Relaxed point defects in Al3PS5Cu2Mg (P-4)

Each is one defect in a periodic cell, named by the atoms that it adds and removes. Nearby atoms may have rearranged, and its site needn't be the most stable one. Unless it was free, the lattice is the bulk crystal's, which may come from another functional.

Cu in place of one P atom (Al24Cu17Mg8P7S40, charge +2), loosely relaxed in r2SCAN:
96
Lattice="7.6007 7.6007 0 -7.6007 7.6007 0 0 0 16.1218" pbc="T T T"
Al -5.652 5.674 0.04
Al 1.978 5.74 0.004
Al -1.95 9.556 0.032
Cu -0.002 3.391 0.221
S -3.794 5.694 1.331
P -0.028 5.689 1.294
S 3.809 5.685 1.323
S -3.838 9.508 1.332
S 3.788 9.524 1.321
P 0.023 9.471 1.364
P -0.032 13.273 1.376
Cu -3.795 7.597 2.613
Cu 3.711 7.599 2.566
Cu -3.792 11.396 2.638
Cu 3.796 11.403 2.645
Al 0.006 3.765 2.672
Al -0.015 7.584 2.767
Al 0.012 11.342 2.768
Al -0.043 14.718 3.146
S -1.878 3.741 3.924
S 1.892 3.747 3.925
S 1.895 7.542 3.977
S -5.666 7.556 4.029
S -1.927 7.598 3.983
S 5.597 7.681 3.95
S -1.908 11.371 3.977
S 1.925 11.395 3.995
Al 1.89 5.64 5.236
Cu -1.813 13.34 5.221
Al -1.886 1.935 5.305
Cu 1.87 1.9 5.331
Cu -1.841 5.654 5.277
Al -1.893 9.489 5.273
Cu 1.859 9.464 5.303
Al 1.949 13.241 5.323
S -3.782 5.66 6.549
S 3.787 5.668 6.472
S -3.761 9.492 6.532
S 3.833 9.507 6.529
S -0.059 1.9 6.595
S 0.078 5.661 6.567
S -0.066 9.493 6.583
S 0.078 13.285 6.578
Mg -3.787 7.588 8.048
Mg 3.798 7.572 8.007
Mg 0.004 3.798 8.115
Mg 0.006 7.577 8.058
Mg -3.799 11.399 8.053
Mg -0.005 11.383 8.101
Mg 3.807 11.376 8.099
Mg 0.005 15.19 8.082
S 5.685 7.54 9.533
S -5.687 7.669 9.55
S 1.916 7.664 9.533
S -1.898 3.844 9.609
S 1.917 3.781 9.594
S -1.895 7.544 9.552
S 1.901 11.377 9.596
S -1.914 11.453 9.587
Cu -5.71 5.743 10.849
Cu 1.886 5.747 10.845
Cu -1.894 9.486 10.827
Al 1.9 9.499 10.845
Cu 5.728 9.462 10.83
Al 1.898 1.911 10.85
Al -1.898 5.716 10.867
Al 5.7 5.716 10.855
S 3.816 5.713 12.143
S -3.822 9.525 12.127
S 0.022 9.535 12.136
S 3.796 9.525 12.118
S 0.025 1.929 12.16
S -3.787 5.714 12.151
S -0.022 5.693 12.165
S -0.027 13.295 12.154
Al -0.002 0.009 13.372
Al -3.817 7.633 13.37
Al -0.004 7.626 13.362
Al 3.811 7.631 13.361
Cu -3.714 11.41 13.434
Cu 3.707 11.411 13.431
Cu -0.004 11.406 13.52
Cu 0 3.799 13.573
P 1.913 7.617 14.73
P -1.918 7.672 14.736
S -1.949 3.841 14.806
S 1.943 3.855 14.813
P -5.719 7.591 14.783
P 5.71 7.642 14.776
S -1.911 11.408 14.84
S 1.902 11.435 14.837
Al 5.635 5.683 16.111
Al -1.999 5.754 16.084
Al 1.941 9.545 16.096
Al -5.621 9.551 16.084
Al 5.599 9.566 16.111

Cu in place of one P atom (Al24Cu17Mg8P7S40, charge -2), loosely relaxed in r2SCAN:
96
Lattice="7.6007 7.6007 0 -7.6007 7.6007 0 0 0 16.1218" pbc="T T T"
Al 1.917 5.619 0.011
Al -5.677 5.756 0.034
Al 5.676 5.775 0.002
Al -1.893 9.577 0
Al -1.961 2.035 0.054
Cu 0.014 1.737 1.107
S -3.782 5.708 1.306
S 3.806 5.705 1.303
S -3.719 9.533 1.278
S 3.695 9.526 1.289
P -0.026 5.493 1.389
P 0.021 9.526 1.377
P -0.015 13.543 1.424
Cu 3.8 3.801 2.62
Cu -3.774 7.633 2.595
Cu 3.804 7.622 2.605
Cu 3.798 11.401 2.621
Al -0.025 3.313 2.726
Al 0.003 7.508 2.684
Al -0.002 11.518 2.708
Al 0.018 0.406 2.951
S -1.93 3.775 4.004
S 1.915 3.787 3.981
S -1.891 7.604 3.974
S 1.9 7.559 3.967
S -1.901 11.419 3.986
S 1.898 11.429 3.98
S -5.604 7.559 4.056
S 5.631 7.594 4.072
Al 1.88 5.659 5.216
Al -1.865 9.511 5.207
Cu 1.899 1.901 5.32
Al -5.686 5.685 5.273
Cu -1.887 5.688 5.299
Cu 1.863 9.489 5.263
Al 5.647 9.509 5.256
Cu -1.892 13.289 5.366
S -3.706 9.516 6.534
S -0.086 1.915 6.564
S -3.833 5.67 6.575
S 0.061 5.684 6.57
S 3.719 5.681 6.556
S -0.058 9.517 6.566
S 3.794 9.517 6.562
S 0.078 13.291 6.602
Mg 0 0.021 8.036
Mg -3.793 7.608 8.013
Mg 0.003 7.6 8.018
Mg 3.791 7.597 8.021
Mg 0.008 3.794 8.064
Mg -3.793 11.395 8.06
Mg -0.001 11.397 8.08
Mg 3.798 11.391 8.088
S -1.892 7.554 9.511
S 5.694 7.568 9.516
S -5.692 7.696 9.513
S 1.892 7.686 9.516
S -1.888 3.849 9.573
S 1.906 3.758 9.571
S 1.892 11.37 9.589
S -1.898 11.471 9.578
Al -1.887 5.722 10.836
Cu 1.868 5.744 10.792
Cu -5.729 5.763 10.805
Cu -1.892 9.489 10.814
Cu 5.7 9.49 10.845
Al 1.903 1.906 10.873
Al 5.709 5.746 10.851
Al 1.884 9.503 10.859
S 0.023 1.946 12.136
S -3.782 5.713 12.058
S -0.022 5.697 12.122
S 3.804 5.713 12.063
S -3.8 9.525 12.114
S 0.012 9.538 12.137
S 3.757 9.519 12.115
S -0.024 13.336 12.129
Al -3.781 7.592 13.346
Al -0.002 0.047 13.42
Al -0.001 7.606 13.373
Al 3.784 7.59 13.358
Cu 3.712 11.442 13.446
Cu 0 11.446 13.505
Cu -3.714 11.455 13.453
Cu 0.002 3.826 13.575
S -1.998 3.845 14.717
S 1.996 3.859 14.721
P -5.645 7.605 14.698
P -1.888 7.634 14.742
P 1.885 7.576 14.748
P 5.649 7.675 14.714
S -1.875 11.463 14.838
S 1.877 11.47 14.837
Al 1.963 1.993 16.12
Al -1.927 5.639 16.09
Al 1.902 9.558 16.086

Cu in place of one P atom (Al24Cu17Mg8P7S40, charge -4), relaxed in r2SCAN:
96
Lattice="7.6007 7.6007 0 -7.6007 7.6007 0 0 0 16.1218" pbc="T T T"
Al 1.907 5.638 0.018
Al -5.697 5.716 0.046
Al 5.683 5.723 0.008
Al -1.939 9.558 0.022
Al -1.789 2.007 0.147
Al 1.784 2.009 0.122
Cu 0.008 1.819 1.34
S -3.788 5.698 1.304
S 3.803 5.7 1.302
S -3.76 9.522 1.293
S 3.734 9.519 1.285
P -0.027 5.695 1.388
P 0.019 9.478 1.357
P -0.024 13.243 1.423
Al -0.008 3.579 2.599
Cu -3.787 3.787 2.631
Cu -3.806 7.616 2.614
Cu 3.818 7.624 2.613
Cu -3.8 11.398 2.632
Al -0.015 0.118 2.666
Al 0.004 7.576 2.713
Al 0.005 11.362 2.73
S -1.933 3.853 4.035
S 1.933 3.86 4.016
S -5.66 7.512 4.033
S -1.9 7.607 4.007
S 1.908 7.589 3.998
S -1.895 11.37 4.017
S 1.908 11.388 4.006
S 5.65 7.522 4.057
Al -1.874 1.897 5.127
Al 1.914 5.691 5.245
Al -1.886 9.49 5.248
Cu -5.701 9.496 5.254
Cu 1.895 9.49 5.327
Al 1.916 13.276 5.258
Cu -1.897 5.707 5.37
Cu -1.9 13.263 5.386
S -0.061 1.902 6.532
S 3.881 9.505 6.535
S -3.857 5.673 6.619
S 0.081 5.702 6.604
S 3.734 5.684 6.621
S -3.738 9.506 6.555
S -0.058 9.508 6.598
S 0.08 13.262 6.612
Mg 0.001 0.014 8
Mg 0.005 3.773 8.03
Mg -3.81 7.605 8.035
Mg 0.008 7.599 8.047
Mg 3.826 7.623 8.023
Mg -3.799 11.381 8.081
Mg 0.013 11.389 8.096
Mg 3.822 11.362 8.066
S -1.899 7.547 9.519
S 5.722 7.558 9.523
S -5.716 7.686 9.521
S 1.916 7.689 9.516
S 1.886 3.727 9.57
S -1.873 3.837 9.568
S 1.917 11.347 9.588
S -1.892 11.46 9.585
Cu -5.741 5.745 10.806
Al -1.888 5.709 10.841
Cu 1.869 5.726 10.764
Cu -1.9 9.479 10.825
Al 1.88 1.887 10.895
Al 5.715 5.736 10.862
Al 1.902 9.491 10.878
Cu 5.715 9.481 10.85
S -3.786 5.697 12.041
S 3.797 5.692 12.038
S -0.015 5.705 12.105
S -3.818 9.503 12.116
S 0.015 9.521 12.13
S 3.774 9.502 12.121
S -0.025 13.322 12.142
S 0.018 1.936 12.169
Al -3.829 7.564 13.37
Al -0.01 7.6 13.393
Al 3.81 7.559 13.368
Al -0.005 0.028 13.474
Cu -3.755 11.44 13.453
Cu -0.001 11.417 13.519
Cu 3.745 11.434 13.454
Cu -0.006 3.855 13.591
S -1.988 3.843 14.744
S 1.978 3.867 14.744
P -5.664 7.6 14.747
P -1.915 7.633 14.733
P 1.898 7.581 14.731
P 5.646 7.646 14.741
S -1.903 11.42 14.812
S 1.895 11.439 14.818
Al -1.926 5.648 16.1
Al 1.938 9.544 16.103

Cu in place of one P atom (Al24Cu17Mg8P7S40, charge +1, atomic moments summing to 0.4 μB), loosely relaxed in r2SCAN:
96
Lattice="7.6007 7.6007 0 -7.6007 7.6007 0 0 0 16.1218" pbc="T T T"
Al -1.968 5.735 -0.001
Al 1.96 5.723 0.049
Al 5.681 5.709 0.026
Al 1.936 9.547 0.002
Al -5.681 5.69 0.069
Al -1.936 9.569 0.051
Cu -0.001 3.391 0.153
S -3.792 5.693 1.329
S 3.824 5.695 1.327
S -3.85 9.508 1.312
S 3.814 9.512 1.307
P -0.023 5.55 1.363
P 0.023 9.509 1.399
P -0.018 13.444 1.436
Cu -3.794 7.603 2.617
Cu 3.798 7.604 2.616
Cu -3.79 11.395 2.631
Cu 3.797 11.396 2.641
Al 0.025 3.358 2.68
Al 0 7.546 2.749
Al 0.002 11.455 2.774
Al 0.038 0.188 2.906
S -1.877 3.703 3.925
S 1.914 3.735 3.939
S 1.909 7.535 3.968
S -5.618 7.567 4.045
S -1.91 7.588 3.968
S 5.66 7.615 4.011
S -1.915 11.372 3.988
S 1.919 11.394 3.991
Al 1.868 5.627 5.22
Cu 1.888 1.89 5.337
Cu -1.86 5.634 5.251
Al -1.88 9.48 5.254
Cu 1.858 9.456 5.294
Al 5.683 9.492 5.289
Cu -1.88 13.288 5.313
Al 1.912 13.262 5.283
S -3.806 5.653 6.527
S 3.736 5.661 6.505
S -3.733 9.489 6.545
S 3.815 9.494 6.545
S -0.07 1.895 6.592
S 0.054 5.656 6.558
S -0.061 9.489 6.582
S 0.067 13.277 6.583
Mg -3.792 7.572 8.024
Mg 0.001 7.569 8.042
Mg 3.787 7.567 8.015
Mg -0.002 3.787 8.096
Mg -3.8 11.388 8.056
Mg -0.003 11.384 8.092
Mg 3.801 11.38 8.079
Mg -0.001 15.187 8.063
S -1.901 7.538 9.542
S 5.682 7.541 9.538
S -5.689 7.669 9.541
S 1.9 7.662 9.539
S -1.905 3.844 9.606
S 1.909 3.768 9.594
S -1.912 11.446 9.591
S 1.902 11.365 9.598
Cu -5.72 5.742 10.835
Cu 1.882 5.736 10.838
Cu -1.892 9.474 10.83
Cu 5.708 9.469 10.838
Al 1.903 1.901 10.853
Al -1.898 5.716 10.863
Al 5.699 5.713 10.853
Al 1.889 9.493 10.853
S -3.793 5.716 12.134
S 3.811 5.708 12.136
S -3.815 9.515 12.136
S 3.777 9.52 12.132
S 0.023 1.929 12.152
S -0.023 5.693 12.161
S 0.016 9.528 12.152
S -0.029 13.292 12.151
Al -0.004 0.009 13.369
Al -3.798 7.618 13.382
Al -0.006 7.617 13.382
Al 3.791 7.617 13.372
Cu -3.696 11.412 13.439
Cu 3.681 11.424 13.435
Cu -0.003 11.406 13.532
Cu -0.002 3.804 13.564
S -1.978 3.868 14.766
S 1.958 3.871 14.797
P -5.711 7.583 14.764
P 1.901 7.607 14.759
P 5.7 7.636 14.754
P -1.907 7.671 14.766
S -1.901 11.425 14.862
S 1.891 11.439 14.863
Al -5.627 9.549 16.048
Al 5.602 9.581 16.055

Cu in place of one P atom (Al24Cu17Mg8P7S40, charge -1, atomic moments summing to 0.4 μB), loosely relaxed in r2SCAN:
96
Lattice="7.6007 7.6007 0 -7.6007 7.6007 0 0 0 16.1218" pbc="T T T"
Al 1.918 5.639 0.019
Al -5.677 5.742 0.045
Al 5.675 5.76 0.01
Al -1.929 9.58 0.022
Cu 0.01 1.758 1.209
S -3.832 9.539 1.237
S 3.806 9.537 1.238
S -3.779 5.71 1.306
S 3.805 5.714 1.307
P -0.021 5.507 1.404
P 0.023 9.52 1.378
P -0.014 13.524 1.435
Cu -3.781 7.649 2.57
Cu 3.813 7.649 2.584
Cu -3.798 11.397 2.598
Cu 3.799 11.394 2.602
Al 0.004 7.523 2.701
Al 0.001 11.496 2.718
Al 0.011 3.422 2.83
Al 0.033 0.313 3.013
S -1.936 3.767 4.011
S 1.951 3.793 4.012
S -1.906 7.611 3.957
S 1.917 7.567 3.953
S -1.908 11.405 3.969
S 1.91 11.422 3.969
S -5.584 7.562 4.072
S 5.629 7.606 4.074
Al 1.892 5.687 5.234
Al -1.871 9.507 5.213
Cu 1.896 1.899 5.348
Cu -1.887 5.7 5.291
Cu 1.861 9.487 5.26
Al 5.638 9.509 5.29
Al 1.925 13.269 5.281
Cu -1.887 13.277 5.35
S -3.707 9.513 6.542
S -0.089 1.914 6.577
S -3.823 5.663 6.573
S 0.061 5.691 6.562
S 3.734 5.692 6.555
S -0.058 9.515 6.557
S 3.783 9.516 6.57
S 0.079 13.285 6.588
Mg 0 0.006 8.043
Mg -3.792 7.602 8.017
Mg -0.001 7.604 8.024
Mg 3.789 7.598 8.037
Mg 0.005 3.805 8.073
Mg -3.799 11.397 8.06
Mg -0.003 11.392 8.08
Mg 3.799 11.391 8.101
S -1.897 7.559 9.516
S 5.695 7.562 9.525
S -5.691 7.694 9.515
S 1.887 7.687 9.524
S 1.905 3.762 9.576
S -1.89 3.855 9.586
S 1.89 11.374 9.591
S -1.904 11.462 9.574
Al -1.894 5.732 10.84
Cu 1.876 5.745 10.798
Al 5.702 5.731 10.844
Cu -5.724 5.765 10.805
Cu -1.894 9.489 10.82
Cu 5.696 9.49 10.842
Al 1.908 1.906 10.866
Al 1.878 9.507 10.86
S 0.024 1.94 12.13
S -3.788 5.714 12.075
S -0.022 5.721 12.114
S 3.805 5.704 12.076
S -3.802 9.527 12.127
S 0.008 9.535 12.146
S 3.755 9.52 12.121
S -0.025 13.301 12.117
Al -3.778 7.598 13.349
Al 3.769 7.591 13.347
Al -0.004 0.014 13.363
Al -0.007 7.616 13.385
Cu -0.002 3.842 13.52
Cu -3.72 11.445 13.467
Cu -0.004 11.43 13.516
Cu 3.707 11.438 13.453
S -1.975 3.865 14.697
S 1.961 3.881 14.709
P -5.674 7.581 14.684
P 5.664 7.634 14.679
P -1.898 7.645 14.762
P 1.888 7.588 14.76
S 1.877 11.469 14.847
S -1.882 11.456 14.85
Al -1.886 2.01 16.016
Al 1.889 1.991 15.981
Al -1.924 5.65 16.098
Al 1.936 9.563 16.101

Cu in place of one P atom (Al24Cu17Mg8P7S40, charge -3, atomic moments summing to 0.4 μB), loosely relaxed in r2SCAN:
96
Lattice="7.6007 7.6007 0 -7.6007 7.6007 0 0 0 16.1218" pbc="T T T"
Al 1.913 5.63 0.02
Al 5.686 5.743 0.014
Al -1.913 9.564 0.017
Al -1.871 2.028 0.1
Al 1.882 2.016 0.053
Al -5.697 5.731 0.053
Cu 0.021 1.773 1.211
S -3.788 5.701 1.307
S 3.807 5.698 1.306
S -3.738 9.522 1.287
S 3.719 9.52 1.288
P -0.025 5.596 1.389
P 0.023 9.489 1.373
P -0.023 13.369 1.444
Cu -3.801 7.619 2.607
Cu 3.81 7.62 2.61
Cu -3.801 11.395 2.627
Cu 3.805 11.393 2.625
Al -0.011 3.438 2.651
Al 0.004 7.533 2.697
Al 0.004 11.422 2.718
Al -0.001 0.256 2.811
S -1.928 3.797 4.013
S 1.925 3.807 4.002
S -1.898 7.606 3.984
S 1.904 7.567 3.985
S -1.898 11.379 4
S 1.906 11.395 3.997
S -5.635 7.538 4.056
S 5.638 7.549 4.068
Al 1.892 5.664 5.227
Al -1.877 9.491 5.232
Al 5.682 9.494 5.2
Cu -1.889 5.692 5.314
Cu -5.701 9.496 5.307
Cu 1.881 9.48 5.302
Al 1.915 13.271 5.262
Cu -1.891 13.26 5.373
S -0.079 1.902 6.558
S -3.839 5.661 6.587
S 0.066 5.684 6.585
S 3.726 5.672 6.582
S -3.72 9.501 6.554
S -0.058 9.501 6.586
S 3.839 9.504 6.556
S 0.081 13.268 6.609
Mg 0.003 0.007 8.023
Mg -3.8 7.592 8.025
Mg 0.006 7.588 8.036
Mg 3.81 7.597 8.024
Mg 0.006 3.778 8.054
Mg -3.795 11.382 8.074
Mg 0.007 11.383 8.091
Mg 3.809 11.373 8.083
S -1.896 7.546 9.52
S 5.709 7.561 9.524
S -5.702 7.685 9.523
S 1.906 7.681 9.52
S 1.898 3.741 9.577
S -1.882 3.84 9.58
S 1.904 11.355 9.596
S -1.893 11.462 9.586
Cu -5.74 5.749 10.814
Al -1.89 5.714 10.847
Cu 1.875 5.731 10.788
Cu -1.896 9.482 10.823
Al 1.89 1.893 10.889
Al 5.715 5.738 10.861
Al 1.895 9.491 10.874
Cu 5.71 9.483 10.858
S -3.788 5.703 12.058
S -0.018 5.698 12.118
S 3.807 5.701 12.058
S -3.809 9.507 12.12
S 0.014 9.527 12.138
S 3.767 9.506 12.126
S -0.026 13.327 12.147
S 0.022 1.936 12.163
Al -3.802 7.574 13.369
Al -0.004 7.601 13.385
Al 3.796 7.571 13.372
Al -0.003 0.036 13.462
Cu -3.729 11.441 13.455
Cu -0.001 11.425 13.519
Cu 3.724 11.433 13.455
Cu -0.004 3.842 13.59
S -1.997 3.847 14.732
S 1.992 3.871 14.728
P -5.651 7.601 14.733
P -1.896 7.633 14.743
P 1.889 7.58 14.746
P 5.645 7.656 14.735
S -1.889 11.437 14.831
S 1.885 11.453 14.834
Al -1.926 5.645 16.101
Al 1.922 9.55 16.1

Cu in place of one Mg atom (Al24Cu17Mg7P8S40, charge -1), relaxed in r2SCAN:
96
Lattice="7.6007 7.6007 0 -7.6007 7.6007 0 0 0 16.1218" pbc="T T T"
Al -1.93 1.94 0.021
Al 1.93 5.656 0.019
Al -1.928 9.542 0.019
Al 1.933 13.262 0.021
S -3.788 5.686 1.306
S 3.809 5.692 1.302
S -3.808 9.509 1.301
S 3.79 9.514 1.307
P 0.026 1.908 1.375
P -0.027 5.697 1.375
P 0.029 9.507 1.373
P -0.025 13.29 1.372
Cu -3.801 3.8 2.645
Cu 3.8 3.8 2.626
Cu -3.799 7.599 2.611
Cu 3.799 7.602 2.611
Al 0 3.801 2.766
Al -7.599 7.598 2.752
Al 0.001 7.602 2.753
Al 0.002 11.4 2.768
S -1.904 3.765 3.999
S 1.916 3.823 3.99
S -5.683 7.584 3.974
S -1.912 7.621 3.989
S 1.913 7.579 3.989
S 5.685 7.618 3.973
S -1.914 11.379 3.991
S 1.906 11.435 4.001
Al -1.852 1.88 5.301
Cu 1.819 1.9 5.312
Cu -1.872 5.695 5.306
Al 1.894 5.696 5.28
Al -1.892 9.504 5.279
Cu 1.872 9.506 5.307
Cu -1.818 13.303 5.31
Al 1.853 13.321 5.301
S -3.845 5.694 6.534
S 3.775 5.692 6.524
S -3.772 9.508 6.524
S 3.846 9.508 6.534
S -0.063 1.816 6.626
S 0.063 5.671 6.599
S -0.062 9.53 6.598
S 0.064 13.384 6.626
Mg -3.882 7.601 8.039
Mg 3.884 7.6 8.038
Cu 0.001 -0.001 8.061
Mg 0.002 3.718 8.076
Mg -3.799 3.801 8.059
Mg 0.002 7.601 8.059
Mg -3.799 11.4 8.057
Mg 0.001 11.483 8.076
S -1.93 7.536 9.518
S 5.786 7.535 9.49
S -5.783 7.664 9.491
S 1.933 7.664 9.519
S -1.906 3.829 9.591
S 1.908 3.753 9.583
S -1.906 11.445 9.583
S 1.909 11.37 9.59
Al -1.904 5.706 10.838
Cu 1.905 5.728 10.823
Al 5.721 5.746 10.816
Cu -5.702 5.783 10.819
Cu 5.7 9.415 10.819
Al -5.718 9.453 10.816
Cu -1.906 9.469 10.823
Al 1.906 9.494 10.838
S 0.017 1.917 12.14
S -3.778 5.686 12.128
S -0.021 5.689 12.128
S 3.835 5.693 12.118
S -3.833 9.508 12.119
S 0.021 9.511 12.127
S 3.78 9.513 12.128
S -0.014 13.283 12.141
Al 0.001 0 13.361
Al -3.801 7.602 13.35
Al 0.001 7.6 13.365
Al 3.802 7.598 13.351
Cu 0.001 3.801 13.514
Cu 3.801 3.801 13.487
Cu -0.001 11.399 13.514
Cu 3.8 11.4 13.501
P -5.693 7.576 14.744
P -1.905 7.626 14.743
P 1.906 7.573 14.744
P 5.694 7.627 14.744
S -1.908 3.79 14.818
S 1.913 3.81 14.815
S -1.911 11.39 14.816
S 1.907 11.411 14.819
Al -1.943 5.67 16.099
Al 5.659 5.671 16.098
Al -5.659 9.53 16.099
Al 1.946 9.53 16.099

Cu in place of one Al atom (Al23Cu17Mg8P8S40, charge -2), loosely relaxed in r2SCAN:
96
Lattice="7.6007 7.6007 0 -7.6007 7.6007 0 0 0 16.1218" pbc="T T T"
Al -1.883 1.943 0.061
Al -1.993 9.541 0.069
P 0.053 1.903 1.346
S -3.797 5.684 1.307
S 3.804 5.689 1.308
S -3.805 9.507 1.321
S 3.79 9.51 1.31
P -0.021 5.694 1.367
P 0.031 9.507 1.369
P -0.03 13.294 1.368
Cu -3.797 3.799 2.628
Cu -3.769 7.624 2.591
Cu 3.801 7.599 2.607
Cu -3.758 11.37 2.607
Al -0.009 0.045 2.695
Al -0.009 3.754 2.704
Al 0.002 7.596 2.726
Al 0.002 11.404 2.737
S -1.909 3.793 4.002
S 1.912 3.821 3.973
S -5.685 7.577 3.968
S -1.894 7.611 4.003
S 1.912 7.578 3.99
S 5.686 7.613 3.993
S -1.889 11.397 4.011
S 1.91 11.421 3.997
Al -1.887 1.902 5.24
Al -5.715 5.714 5.24
Al 1.887 5.682 5.239
Al -1.878 9.504 5.244
Cu 1.881 1.899 5.279
Cu -1.872 5.701 5.323
Cu 1.88 9.498 5.305
Cu -1.87 13.313 5.323
S -3.856 5.697 6.541
S 3.746 5.689 6.54
S -3.747 9.511 6.528
S 3.854 9.513 6.539
S -0.058 1.913 6.579
S 0.072 5.688 6.596
S -0.057 9.512 6.593
S 0.073 13.297 6.598
Mg -3.81 7.61 8.024
Mg 3.801 7.601 8.021
Mg 0.009 0.011 8.06
Mg -3.8 3.804 8.059
Mg 0.006 3.795 8.097
Mg 3.794 3.795 8.059
Mg -0.001 7.601 8.06
Mg -0.002 11.403 8.096
S -1.917 7.544 9.523
S 5.694 7.543 9.521
S -5.691 7.675 9.542
S 1.911 7.668 9.529
S 1.909 3.744 9.592
S -1.907 3.855 9.577
S 1.909 11.347 9.582
S -1.914 11.456 9.577
Cu -5.704 5.723 10.829
Cu 1.895 5.726 10.827
Cu -1.91 9.48 10.83
Cu 5.715 9.478 10.829
Al -1.906 5.722 10.867
Al 5.701 5.721 10.866
Al -5.701 9.492 10.905
Al 1.904 9.487 10.873
S -3.782 5.694 12.122
S -0.027 5.703 12.124
S 3.822 5.709 12.116
S -3.813 9.511 12.142
S 0.016 9.515 12.128
S 3.788 9.507 12.125
S -0.024 13.288 12.128
S 0.012 1.912 12.151
Al -7.549 7.591 13.427
Al -3.851 7.595 13.418
Al -0.01 7.603 13.395
Al 3.804 7.602 13.39
Cu -3.803 3.803 13.5
Cu 0.026 3.831 13.545
Cu 3.774 3.831 13.524
Cu -0.001 11.403 13.521
S -1.916 3.784 14.812
S 1.91 3.815 14.804
P -5.696 7.605 14.782
P -1.912 7.625 14.756
P 1.901 7.583 14.753
P 5.701 7.628 14.753
S -1.908 11.381 14.816
S 1.91 11.406 14.818
Al 1.934 5.601 16.091
Al -5.672 5.701 16.102
Al -1.946 5.662 16.102
Al 5.646 5.66 16.098
Cu -5.713 9.48 16.112
Al 1.948 9.533 16.105

Cu in place of one Al atom (Al23Cu17Mg8P8S40, charge -1, atomic moments summing to 0.9 μB), relaxed in r2SCAN:
96
Lattice="7.6007 7.6007 0 -7.6007 7.6007 0 0 0 16.1218" pbc="T T T"
Al -1.886 1.937 0.05
Cu -5.671 9.474 0.001
Al -1.954 9.531 0.051
P 0.053 1.92 1.341
S -3.798 5.693 1.3
S 3.804 5.68 1.316
S -3.79 9.514 1.314
S 3.794 9.516 1.311
P -0.029 5.686 1.37
P 0.038 9.507 1.375
P -0.029 13.305 1.365
Cu -3.802 3.805 2.622
Cu -3.783 7.621 2.583
Cu 3.8 7.6 2.597
Cu -3.758 11.367 2.603
Al -0.011 0.05 2.694
Al -0.01 3.761 2.721
Al 0.01 7.594 2.724
Al 0.007 11.412 2.735
S -1.914 3.797 3.999
S 1.915 3.822 3.977
S -5.693 7.582 3.973
S -1.9 7.63 3.985
S 1.914 7.581 3.986
S 5.686 7.622 3.981
S -1.885 11.397 4.007
S 1.908 11.426 3.994
Al -1.891 1.906 5.246
Al 1.888 5.69 5.247
Cu 1.879 1.901 5.287
Cu -1.877 5.714 5.308
Al -1.882 9.511 5.261
Cu 1.883 9.5 5.303
Cu -1.871 13.321 5.313
Al 1.885 13.313 5.253
S -3.852 5.701 6.538
S 3.75 5.692 6.534
S -3.753 9.511 6.532
S 3.852 9.513 6.537
S -0.061 1.912 6.577
S 0.063 5.695 6.584
S -0.054 9.514 6.588
S 0.065 13.3 6.593
Mg -3.808 7.609 8.034
Mg 3.8 7.601 8.024
Mg 0.002 0.011 8.066
Mg -3.8 3.805 8.061
Mg 0.003 3.799 8.091
Mg 3.792 3.8 8.062
Mg -0.001 7.602 8.061
Mg -0.001 11.405 8.097
S -1.912 7.54 9.533
S 5.688 7.537 9.533
S -5.695 7.671 9.545
S 1.909 7.664 9.534
S 1.904 3.746 9.591
S -1.905 3.846 9.58
S 1.908 11.348 9.585
S -1.914 11.447 9.58
Cu -5.707 5.722 10.83
Cu 1.893 5.729 10.825
Cu -1.907 9.477 10.835
Cu 5.712 9.475 10.834
Al -1.907 5.711 10.863
Al 5.702 5.71 10.865
Al -5.702 9.492 10.895
Al 1.901 9.488 10.87
S -3.781 5.685 12.122
S -0.023 5.69 12.131
S 3.813 5.699 12.124
S -3.815 9.511 12.144
S 0.017 9.509 12.139
S 3.784 9.505 12.131
S -0.026 13.284 12.134
S 0.013 1.919 12.153
Al -7.559 7.592 13.412
Al -3.845 7.588 13.399
Al -0.005 7.597 13.392
Al 3.808 7.601 13.387
Cu -3.8 3.8 13.499
Cu 3.758 3.841 13.528
Cu -0.002 11.402 13.522
Cu 0.04 3.843 13.559
P -1.913 7.625 14.747
S -1.914 3.786 14.817
S 1.909 3.796 14.827
P -5.695 7.595 14.767
P 1.907 7.575 14.755
P 5.702 7.618 14.756
S -1.917 11.376 14.817
S 1.911 11.4 14.814
Al 1.924 5.613 16.113
Al -5.682 5.691 16.097
Al -1.94 5.669 16.091
Al 5.653 5.658 16.099
Al 1.949 9.531 16.106
